Relaxed structures from a DFT study of these cases:
- Al (Fm-3m)
- pseudomorphic Al on Zr(0001)

They can include metastable forms and reference structures, such as a clean host or a free molecule. Learned potentials proposed many of the starting structures, and made any amorphous part.

Whole layers (AlZr8, net moment 1.1 μB), relaxed in r2SCAN+rVV10 with the first 2 atoms held:
9
Lattice="3.2337 0 0 1.6168 2.8005 0 0 0 40" pbc="T T F"
Zr 0 0 2
Zr 3.234 1.867 4.569
Zr 1.619 2.799 7.166
Zr 3.238 1.865 9.743
Zr 1.622 2.798 12.301
Zr 3.239 1.865 14.867
Zr 1.623 2.798 17.463
Zr 3.239 1.864 19.996
Al 1.622 2.798 22.323

Whole layers (AlZr8, net moment 1.1 μB), relaxed in r2SCAN+rVV10 with the first 2 atoms held:
9
Lattice="3.2337 0 0 1.6168 2.8005 0 0 0 40" pbc="T T F"
Zr 0 0 2
Zr 3.234 1.867 4.569
Zr 0.007 0.001 7.165
Zr 3.247 1.868 9.743
Zr 0.017 0.002 12.3
Zr 3.254 1.87 14.864
Zr 0.023 0.004 17.462
Zr 3.258 1.871 19.987
Al 1.641 0.938 22.309

Whole layers (AlZr8), relaxed in PBEsol with the first 2 atoms held:
9
Lattice="3.1849 0 0 1.5924 2.7582 0 0 0 39.3964" pbc="T T F"
Zr 0 0 1.97
Zr 3.185 1.839 4.5
Zr 0.008 0.004 7.081
Zr 3.202 1.846 9.66
Zr 0.022 0.01 12.196
Zr 3.213 1.851 14.76
Zr 0.032 0.015 17.335
Zr 3.218 1.855 19.84
Al 1.626 0.935 22.167

Whole layers (AlZr8), relaxed in rev-vdW-DF2 with the first 2 atoms held:
9
Lattice="3.2066 0 0 1.6033 2.777 0 0 0 39.6648" pbc="T T F"
Zr 0 0 1.983
Zr 3.207 1.851 4.531
Zr 0.005 0.002 7.128
Zr 3.218 1.857 9.723
Zr 0.014 0.006 12.274
Zr 3.224 1.859 14.854
Zr 0.02 0.009 17.447
Zr 3.227 1.861 19.963
Al 1.624 0.935 22.312

Whole layers (AlZr8, net moment 0.3 μB), relaxed in RPBE with the first 2 atoms held:
9
Lattice="3.2599 0 0 1.63 2.8232 0 0 0 40.324" pbc="T T F"
Zr 0 0 2.016
Zr 3.26 1.882 4.606
Zr 0.001 0 7.235
Zr 3.262 1.883 9.853
Zr 0.002 0.001 12.442
Zr 3.263 1.883 15.042
Zr 0.003 0.001 17.677
Zr 3.263 1.884 20.224
Al 1.633 0.942 22.576

Whole layers (Al2Zr8, net moment 1 μB), relaxed in r2SCAN+rVV10 with the first 2 atoms held:
10
Lattice="3.2337 0 0 1.6168 2.8005 0 0 0 40" pbc="T T F"
Zr 0 0 2
Zr 3.234 1.867 4.569
Zr 4.846 2.8 7.166
Zr 3.224 1.866 9.745
Zr 4.839 2.799 12.3
Zr 3.219 1.865 14.87
Zr 4.833 2.798 17.467
Zr 3.216 1.865 19.983
Al 1.599 0.931 22.317
Al 3.216 1.865 24.468

Whole layers (Al2Zr8, net moment 1 μB), relaxed in r2SCAN+rVV10 with the first 2 atoms held:
10
Lattice="3.2337 0 0 1.6168 2.8005 0 0 0 40" pbc="T T F"
Zr 0 0 2
Zr 3.234 1.867 4.569
Zr 3.233 0.005 7.166
Zr 3.232 1.875 9.744
Zr 3.232 0.01 12.297
Zr 3.231 1.878 14.87
Zr 3.23 0.013 17.462
Zr 3.23 1.88 19.971
Al 1.613 0.947 22.344
Al 3.229 0.014 24.535

Whole layers (Al2Zr8), relaxed in PBEsol with the first 2 atoms held:
10
Lattice="3.1849 0 0 1.5924 2.7582 0 0 0 39.3964" pbc="T T F"
Zr 0 0 1.97
Zr 3.185 1.839 4.5
Zr 1.596 2.758 7.085
Zr 3.19 1.838 9.663
Zr 1.6 2.758 12.199
Zr 3.194 1.838 14.772
Zr 1.602 2.757 17.342
Zr 3.196 1.838 19.85
Al 1.603 0.918 22.188
Al 3.196 1.838 24.375

Whole layers (Al2Zr8), relaxed in rev-vdW-DF2 with the first 2 atoms held:
10
Lattice="3.2066 0 0 1.6033 2.777 0 0 0 39.6648" pbc="T T F"
Zr 0 0 1.983
Zr 3.207 1.851 4.531
Zr 0.002 0 7.129
Zr 3.21 1.851 9.724
Zr 1.607 2.777 12.274
Zr 3.211 1.851 14.861
Zr 1.608 2.777 17.448
Zr 3.211 1.851 19.969
Al 1.608 0.925 22.321
Al 3.211 1.851 24.536

Whole layers (Al2Zr8, net moment 0.3 μB), relaxed in RPBE with the first 2 atoms held:
10
Lattice="3.2599 0 0 1.63 2.8232 0 0 0 40.324" pbc="T T F"
Zr 0 0 2.016
Zr 3.26 1.882 4.606
Zr 3.259 0 7.236
Zr 3.257 1.882 9.854
Zr 3.257 0 12.441
Zr 3.256 1.883 15.049
Zr 3.255 0 17.679
Zr 3.255 1.883 20.225
Al 1.625 0.942 22.59
Al 3.255 1.883 24.794

Whole layers (Al3Zr8, net moment 1.1 μB), relaxed in r2SCAN+rVV10 with the first 2 atoms held:
11
Lattice="3.2337 0 0 1.6168 2.8005 0 0 0 40" pbc="T T F"
Zr 0 0 2
Zr 3.234 1.867 4.569
Zr 1.623 2.794 7.169
Zr 3.245 1.856 9.747
Zr 1.631 2.786 12.3
Zr 3.251 1.849 14.878
Zr 1.637 2.779 17.462
Zr 3.253 1.845 19.983
Al 1.636 0.911 22.313
Al 3.252 1.845 24.374
Al 1.635 2.778 26.481

Whole layers (Al3Zr8, net moment 1.1 μB), relaxed in r2SCAN+rVV10 with the first 2 atoms held:
11
Lattice="3.2337 0 0 1.6168 2.8005 0 0 0 40" pbc="T T F"
Zr 0 0 2
Zr 3.234 1.867 4.569
Zr 4.846 2.799 7.168
Zr 3.226 1.865 9.745
Zr 4.841 2.797 12.298
Zr 3.221 1.863 14.877
Zr 4.837 2.796 17.462
Zr 3.22 1.863 19.982
Al 1.603 0.929 22.314
Al 3.219 1.862 24.373
Al 1.603 0.929 26.474

Whole layers (Al3Zr8), relaxed in PBEsol with the first 2 atoms held:
11
Lattice="3.1849 0 0 1.5924 2.7582 0 0 0 39.3964" pbc="T T F"
Zr 0 0 1.97
Zr 3.185 1.839 4.5
Zr 1.59 2.751 7.084
Zr 3.182 1.825 9.658
Zr 1.587 2.74 12.194
Zr 3.178 1.815 14.77
Zr 1.585 2.731 17.325
Zr 3.177 1.811 19.843
Al 1.584 0.892 22.172
Al 3.176 1.812 24.263
Al 1.584 2.731 26.403

Whole layers (Al3Zr8), relaxed in rev-vdW-DF2 with the first 2 atoms held:
11
Lattice="3.2066 0 0 1.6033 2.777 0 0 0 39.6648" pbc="T T F"
Zr 0 0 1.983
Zr 3.207 1.851 4.531
Zr 1.611 2.768 7.13
Zr 3.223 1.833 9.721
Zr 1.624 2.753 12.272
Zr 3.233 1.821 14.864
Zr 1.632 2.743 17.437
Zr 3.236 1.816 19.966
Al 1.633 0.89 22.309
Al 3.237 1.816 24.4
Al 1.633 2.742 26.563

Whole layers (Al3Zr8, net moment 0.3 μB), relaxed in RPBE with the first 2 atoms held:
11
Lattice="3.2599 0 0 1.63 2.8232 0 0 0 40.324" pbc="T T F"
Zr 0 0 2.016
Zr 3.26 1.882 4.606
Zr 0 0 7.237
Zr 3.26 1.882 9.853
Zr 1.63 2.823 12.439
Zr 3.26 1.881 15.053
Zr 1.63 2.822 17.672
Zr 3.26 1.882 20.222
Al 1.63 0.941 22.581
Al 3.26 1.882 24.674
Al 1.63 2.823 26.826

Whole layers (AlZr8, net moment 1.9 μB), relaxed in r2SCAN+rVV10 with the first 2 atoms held:
9
Lattice="3.2337 0 0 1.6168 2.8005 0 0 0 40" pbc="T T F"
Zr 0 0 2
Zr 3.234 1.867 4.569
Zr 1.618 2.8 7.169
Zr 3.235 1.866 9.738
Zr 1.619 2.8 12.293
Zr 3.236 1.866 14.881
Zr 1.62 2.799 17.429
Al 3.236 1.866 19.79
Zr 1.62 2.799 22.096

Whole layers (AlZr8, net moment 0.8 μB), relaxed in r2SCAN+rVV10 with the first 2 atoms held:
9
Lattice="3.2337 0 0 1.6168 2.8005 0 0 0 40" pbc="T T F"
Zr 0 0 2
Zr 3.234 1.867 4.569
Zr 0 0 7.175
Zr 3.234 1.867 9.741
Zr 0 0 12.3
Zr 3.234 1.867 14.896
Zr 3.233 0.001 17.412
Al 3.233 1.868 19.78
Zr 1.616 0.934 22.061

Whole layers (AlZr8, net moment 0.4 μB), relaxed in PBEsol with the first 2 atoms held:
9
Lattice="3.1849 0 0 1.5924 2.7582 0 0 0 39.3964" pbc="T T F"
Zr 0 0 1.97
Zr 3.185 1.839 4.5
Zr 0 0 7.086
Zr 3.184 1.839 9.651
Zr 3.184 0.001 12.199
Zr 3.184 1.839 14.771
Zr 3.184 0.001 17.309
Al 3.184 1.839 19.665
Zr 3.184 0.001 21.974

Whole layers (AlZr8, net moment 0.4 μB), relaxed in rev-vdW-DF2 with the first 2 atoms held:
9
Lattice="3.2066 0 0 1.6033 2.777 0 0 0 39.6648" pbc="T T F"
Zr 0 0 1.983
Zr 3.207 1.851 4.531
Zr 0 0 7.132
Zr 3.206 1.852 9.713
Zr 3.206 0 12.276
Zr 3.206 1.852 14.864
Zr 3.206 0 17.414
Al 3.206 1.852 19.782
Zr 3.206 0 22.103

Whole layers (AlZr8, net moment 0.9 μB), relaxed in RPBE with the first 2 atoms held:
9
Lattice="3.2599 0 0 1.63 2.8232 0 0 0 40.324" pbc="T T F"
Zr 0 0 2.016
Zr 3.26 1.882 4.606
Zr 0 0 7.241
Zr 3.26 1.882 9.849
Zr 1.63 2.823 12.441
Zr 3.26 1.882 15.064
Zr 0 0 17.643
Al 3.26 1.882 20.026
Zr 0 0 22.354
